Relaxed structures: 4H SiC(11-20) on Fm-3m SrO(100)

1 cell of SiC(11-20) on 4 of SrO(100), with [1-100] along [001]; the film is strained by +2.3% and −3.3% in the plane and +0.7% along its normal. The learned potential PET-MAD placed the film on the substrate, for up to three pairs of terminations. DFT then relaxed up to 6 Å on each side of the interface, with the rest of the substrate held and the rest of the film rigid, and the same atoms of each slab alone.

The interface (48 C, 28 O, 48 Si and 28 Sr atoms), relaxed in r2SCAN+rVV10:
152
Lattice="3.6408 3.6408 0 -7.2816 7.2816 0 0 0 48" pbc="T T F"
Sr 0 0 6.594
Sr -3.641 3.641 6.594
Sr 0 3.641 6.594
Sr -3.641 7.282 6.594
O -1.822 5.457 6.665
O 1.819 5.457 6.665
O -5.462 9.098 6.665
O -1.821 9.098 6.665
O -0.001 0.001 9.145
Sr -1.82 1.822 9.144
Sr 1.821 1.822 9.144
O -3.642 3.642 9.145
O -0.001 3.642 9.145
Sr -5.461 5.463 9.144
Sr -1.82 5.463 9.144
O -3.642 7.283 9.145
Sr 0 0 11.726
O -1.82 1.82 11.726
O 1.82 1.82 11.726
Sr -3.641 3.641 11.726
Sr 0 3.641 11.726
O -5.461 5.461 11.726
O -1.82 5.461 11.726
Sr -3.641 7.282 11.726
O 0 0 14.3
Sr -1.82 1.82 14.3
Sr 1.82 1.82 14.3
O -3.641 3.641 14.3
O 0 3.641 14.3
Sr -5.461 5.461 14.3
Sr -1.82 5.461 14.3
O -3.641 7.282 14.3
Sr 0 0 16.874
O -1.82 1.82 16.874
O 1.82 1.82 16.874
Sr -3.641 3.641 16.874
Sr 0 3.641 16.874
O -5.461 5.461 16.874
O -1.82 5.461 16.874
Sr -3.641 7.282 16.874
O -0.028 3.635 19.376
Sr 1.818 5.436 19.4
Sr -5.427 5.493 19.448
Sr -1.796 5.464 19.422
Sr -5.473 9.086 19.43
O -3.672 3.71 19.465
O -3.635 7.31 19.46
O -3.619 10.845 19.451
O 1.829 5.383 21.726
Sr 0.027 3.532 22.007
Sr -3.377 7.401 22.137
Sr -3.443 3.499 22.212
Sr 3.567 3.658 22.22
O 1.623 1.69 22.515
O -5.378 5.638 22.606
O -1.698 5.642 22.566
Si -1.818 5.191 24.33
Si -4.798 5.827 24.318
Si -5.293 8.948 24.298
C -0.449 3.969 24.405
C -3.498 4.548 24.445
C -4.148 7.545 24.41
C 2.555 3.385 24.492
Si 1.221 4.51 24.729
C 0.809 1.532 25.833
C -1.675 6.344 25.843
C -2.29 9.37 25.843
Si -0.543 2.872 25.905
Si -0.005 7.135 25.904
Si -3.053 7.675 25.866
Si -3.579 10.765 25.911
C 1.386 5.814 25.961
Si -1.803 5.28 27.424
Si -4.846 5.872 27.424
Si -5.403 8.938 27.424
C 2.643 3.354 27.474
C -0.424 3.934 27.465
C -3.496 4.515 27.472
Si 1.27 4.694 27.509
C -4.079 7.565 27.452
C 0.812 1.529 28.986
Si -0.553 2.878 29.005
C 1.39 5.77 29.02
C -1.667 6.333 28.988
Si 0.018 7.109 29.004
Si -3.022 7.697 28.991
C -2.256 9.391 28.991
Si -3.589 10.755 29.007
C 2.628 3.348 30.548
C -0.434 3.937 30.548
C -3.485 4.517 30.548
Si 1.263 4.697 30.548
Si -1.793 5.282 30.548
Si -4.834 5.883 30.547
C -4.074 7.578 30.547
Si -5.418 8.938 30.548
C 0.807 1.527 32.095
Si -0.557 2.877 32.095
C 1.387 5.758 32.095
C -1.665 6.337 32.095
Si 0.028 7.103 32.095
Si -3.014 7.703 32.094
C -2.254 9.399 32.094
Si -3.598 10.759 32.095
C 2.628 3.348 33.643
C -0.434 3.937 33.642
C -3.485 4.517 33.642
Si 1.263 4.697 33.642
Si -1.793 5.282 33.642
Si -4.834 5.883 33.642
C -4.074 7.578 33.642
Si -5.418 8.938 33.643
C 0.807 1.527 35.19
Si -0.557 2.877 35.189
C 1.387 5.758 35.189
C -1.665 6.337 35.189
Si 0.028 7.103 35.189
Si -3.014 7.703 35.189
C -2.254 9.399 35.189
Si -3.598 10.759 35.19
C 2.629 3.352 36.735
C -0.431 3.943 36.73
C -3.489 4.518 36.734
Si 1.267 4.701 36.738
Si -1.795 5.28 36.732
Si -4.838 5.881 36.738
C -4.079 7.577 36.731
Si -5.417 8.941 36.733
C 0.819 1.538 38.28
Si -0.551 2.88 38.262
C 1.39 5.758 38.29
C -1.673 6.327 38.278
Si 0.021 7.095 38.264
Si -3.015 7.698 38.262
C -2.252 9.398 38.291
Si -3.588 10.766 38.266
C 2.614 3.357 39.84
C -0.427 3.969 39.839
C -3.494 4.532 39.839
C -4.105 7.574 39.838
Si 1.269 4.709 39.882
Si -1.809 5.278 39.859
Si -4.845 5.878 39.883
Si -5.414 8.955 39.861
Si -0.601 2.669 41.134
Si -2.805 7.747 41.134
Si -0.002 6.879 41.152
Si -7.018 7.148 41.156
C 0.751 1.556 41.319
C -1.693 6.395 41.316
C 1.375 5.798 41.392
C -2.294 9.412 41.392

The strained slab of 4H SiC(11-20) alone (48 C and 48 Si atoms), relaxed in r2SCAN+rVV10:
96
Lattice="3.6408 3.6408 0 -7.2816 7.2816 0 0 0 30.24" pbc="T T F"
C -0.448 3.969 6.57
C -4.092 7.606 6.57
C 2.567 3.383 6.66
C -3.507 4.591 6.66
Si 1.22 4.506 6.843
Si -1.811 5.082 6.807
Si -4.63 5.938 6.842
Si -5.206 8.969 6.807
C 0.801 1.537 8.138
Si -0.548 2.893 8.089
C -1.66 6.357 8.138
Si 0.023 7.111 8.125
Si -3.016 7.705 8.088
Si -3.594 10.776 8.126
C 1.397 5.79 8.152
C -2.273 9.401 8.152
C 2.647 3.356 9.71
C -0.419 3.932 9.694
C -3.48 4.51 9.71
Si 1.275 4.7 9.717
Si -1.786 5.274 9.714
Si -4.824 5.883 9.717
C -4.056 7.577 9.694
Si -5.398 8.943 9.714
Si -0.546 2.884 11.246
Si -3.007 7.704 11.245
C 0.818 1.53 11.252
C 1.4 5.763 11.256
C -1.654 6.34 11.251
Si 0.037 7.105 11.254
C -2.246 9.398 11.256
Si -3.588 10.762 11.254
C 2.639 3.35 12.8
C -0.423 3.939 12.8
C -3.474 4.518 12.8
Si 1.274 4.699 12.799
Si -1.781 5.284 12.799
Si -4.823 5.885 12.799
C -4.063 7.58 12.799
Si -5.407 8.94 12.8
C 0.819 1.529 14.347
Si -0.546 2.878 14.347
C 1.398 5.759 14.347
C -1.654 6.339 14.347
Si 0.039 7.105 14.347
Si -3.002 7.705 14.346
C -2.243 9.4 14.346
Si -3.586 10.761 14.347
C 2.639 3.35 15.894
C -0.423 3.939 15.894
C -3.474 4.518 15.894
Si 1.274 4.699 15.894
Si -1.781 5.284 15.894
Si -4.823 5.885 15.893
C -4.063 7.58 15.893
Si -5.407 8.94 15.894
C 0.819 1.529 17.441
Si -0.546 2.878 17.441
C 1.398 5.759 17.441
C -1.654 6.339 17.441
Si 0.039 7.105 17.441
Si -3.002 7.705 17.44
C -2.243 9.4 17.44
Si -3.586 10.761 17.441
C 2.64 3.353 18.987
C -0.42 3.945 18.982
C -3.478 4.52 18.986
Si 1.278 4.703 18.99
Si -1.784 5.282 18.984
Si -4.827 5.883 18.99
C -4.068 7.579 18.983
Si -5.405 8.943 18.985
C 0.83 1.539 20.531
Si -0.54 2.882 20.514
C 1.401 5.76 20.542
C -1.662 6.329 20.53
Si 0.032 7.096 20.516
Si -3.003 7.7 20.514
C -2.241 9.399 20.543
Si -3.577 10.768 20.517
C 2.626 3.359 22.091
C -0.416 3.971 22.091
C -3.483 4.534 22.091
Si 1.28 4.711 22.134
Si -1.798 5.28 22.111
Si -4.833 5.88 22.134
C -4.094 7.575 22.09
Si -5.402 8.957 22.112
Si -0.59 2.671 23.385
Si 0.009 6.881 23.404
Si -7.006 7.15 23.407
Si -2.794 7.749 23.386
C 0.763 1.558 23.571
C 1.387 5.8 23.644
C -1.682 6.397 23.568
C -2.283 9.414 23.644
